Relaxed point defects in CuIn2AsS2 (I-4m2)

Each is one defect in a periodic cell, named by the atoms that it adds and removes. Nearby atoms may have rearranged, and its site needn't be the most stable one. Unless it was free, the lattice is the bulk crystal's, which may come from another functional.

One interstitial H atom (As9Cu9HIn18S18, charge +1), loosely relaxed in HSE06:
55
Lattice="-6.1494 -6.1494 -8.4081 -6.1494 6.1494 -8.4081 6.1494 -6.1494 -8.4081" pbc="T T T"
As -6.15 -4.099 -21.037
In -6.129 -6.139 -19.464
In -6.133 -2.061 -19.465
In -2.037 -10.248 -19.416
In -2.048 -6.139 -19.45
In -2.052 -2.055 -19.449
S -4.095 -6.145 -18.002
S -8.19 -2.034 -17.994
S -4.099 -2.042 -18.002
Cu -3.969 -4.095 -16.896
Cu -0.038 -4.095 -16.857
Cu -4.081 -8.195 -16.837
Cu -0.007 -8.184 -16.824
H -6.949 -4.101 -16.194
S -10.254 0.005 -15.654
S -6.136 0.014 -15.655
S -2.049 -8.196 -15.645
S -2.025 -4.098 -15.623
S -2.05 -0.001 -15.645
S -5.824 -4.099 -15.417
In -2.03 -6.161 -14.203
In -10.269 -2.022 -14.204
In -2.027 -2.037 -14.202
In -6.135 -1.881 -14.066
As -4.055 -6.137 -12.577
As 0 -6.145 -12.6
As -8.231 -2.057 -12.602
As -4.052 -2.062 -12.577
As 0.003 -2.052 -12.599
As -8.2 2.053 -12.625
As -4.09 2.05 -12.612
In -4.103 -4.1 -10.984
In 0.009 -4.1 -11.024
In -4.112 0.001 -11.036
In -4.117 4.097 -11.037
S -6.153 -4.092 -9.56
S -2.037 -4.095 -9.569
S 2.056 -4.093 -9.579
S -6.155 0.005 -9.591
S -2.037 -0.009 -9.585
S -6.158 4.109 -9.59
Cu -2.58 2.051 -8.837
Cu 6.141 -6.153 -8.417
Cu -2.053 -6.133 -8.387
Cu 2.066 -6.147 -8.428
Cu -2.052 -2.064 -8.382
S -4.104 -2.052 -7.245
S 0.016 -2.062 -7.247
S -4.18 2.053 -7.207
In -4.099 -4.099 -5.8
In 0.007 -4.099 -5.784
In 4.1 -4.099 -5.803
In -4.123 -0.025 -5.797
In 0.012 -0.168 -5.657
As -2.085 0.013 -4.195

One interstitial H atom (As9Cu9HIn18S18, atomic moments summing to 0.7 μB), relaxed in HSE06:
55
Lattice="-6.1494 -6.1494 -8.4081 -6.1494 6.1494 -8.4081 6.1494 -6.1494 -8.4081" pbc="T T T"
As -6.148 -4.098 -21.037
In -6.127 -6.138 -19.453
In -6.13 -2.059 -19.454
In -2.039 -10.247 -19.409
In -2.049 -6.138 -19.438
In -2.052 -2.056 -19.439
S -4.095 -6.146 -17.994
S -8.182 -2.035 -17.982
S -4.098 -2.043 -17.994
Cu -3.959 -4.096 -16.905
Cu -0.038 -4.097 -16.856
Cu -4.079 -8.197 -16.835
H -6.935 -4.102 -16.21
S -10.256 0.007 -15.661
S -6.139 0.015 -15.669
S -2.049 -8.197 -15.648
S -2.023 -4.098 -15.62
S -2.05 -0.001 -15.648
S -5.821 -4.099 -15.428
In -2.033 -6.163 -14.202
In -10.267 -2.02 -14.21
In -2.029 -2.036 -14.201
In -6.137 -1.881 -14.081
As -4.063 -6.143 -12.575
As 0.001 -6.145 -12.6
As -8.228 -2.053 -12.601
As -4.06 -2.054 -12.574
As 0.005 -2.051 -12.599
As -8.197 2.053 -12.626
As -4.095 2.05 -12.614
In -4.106 -4.1 -10.977
In 0.009 -4.099 -11.015
In -4.107 0.008 -11.018
In -4.111 4.093 -11.021
S -6.155 -4.094 -9.557
S -2.037 -4.095 -9.567
S 2.055 -4.095 -9.574
S -6.155 0.003 -9.585
S -2.029 -0.004 -9.572
S -6.158 4.108 -9.585
Cu -2.606 2.053 -8.848
Cu 6.139 -6.155 -8.419
Cu -2.057 -6.133 -8.39
Cu 2.067 -6.147 -8.425
Cu -2.055 -2.063 -8.388
Cu -6.158 -2.038 -8.419
S -4.104 -2.052 -7.252
S 0.013 -2.061 -7.261
S -4.183 2.053 -7.21
In -4.097 -4.098 -5.806
In 0.006 -4.098 -5.8
In 4.099 -4.1 -5.805
In -4.121 -0.026 -5.802
In 0.01 -0.168 -5.672
As -2.082 0.009 -4.194

One interstitial H atom (As9Cu9HIn18S18, charge -1), relaxed in HSE06:
55
Lattice="-6.1494 -6.1494 -8.4081 -6.1494 6.1494 -8.4081 6.1494 -6.1494 -8.4081" pbc="T T T"
As -6.164 -4.098 -21.26
In -2.051 -6.141 -19.459
In -2.055 -2.061 -19.461
In -6.164 -5.806 -19.271
In -6.17 -2.39 -19.276
H -6.167 -4.1 -18.333
S -4.018 -6.133 -17.955
S -8.312 -2.059 -17.959
S -4.025 -2.061 -17.96
Cu -0.015 -8.171 -16.834
Cu -4.023 -4.098 -16.752
Cu -0.018 -4.095 -16.783
Cu -0.016 -0.02 -16.833
S -2.082 -8.148 -15.679
S -2.082 -0.05 -15.679
S -10.251 -0.049 -15.677
S -6.166 -0.005 -15.652
S -6.167 -4.101 -15.617
S -2.011 -4.097 -15.525
In -6.166 -2.052 -14.198
In -2 -6.18 -14.118
In 1.963 -6.179 -14.118
In -1.996 -2.018 -14.115
In 1.964 -2.018 -14.115
As -8.24 2.048 -12.655
As -4.087 2.047 -12.655
As -4.12 -6.15 -12.615
As -4.117 -2.051 -12.613
As -8.215 -2.05 -12.614
As -0.018 -6.335 -12.445
As -0.017 -1.856 -12.44
In -0.017 -4.098 -11.118
In -4.129 0.008 -11.05
In -4.131 4.087 -11.053
In -4.115 -4.101 -11.032
In 4.081 -4.101 -11.032
S -6.167 -4.094 -9.578
S -2.058 -4.097 -9.604
S 2.024 -4.098 -9.604
S -6.165 0.036 -9.599
S -6.168 4.076 -9.601
S -2.16 0.017 -9.548
Cu 2.015 -6.15 -8.46
Cu -2.048 -6.148 -8.46
Cu 2.016 -2.052 -8.461
Cu -2.05 -2.049 -8.464
Cu -2.152 2.052 -8.328
S -4.1 -1.998 -7.273
S -0.017 -2.05 -7.244
S -4.171 2.053 -7.119
In -4.095 -4.097 -5.923
In 4.067 -4.099 -5.924
In -0.014 -4.102 -5.794
In -0.019 -0.004 -5.791
As -2.066 0 -4.206
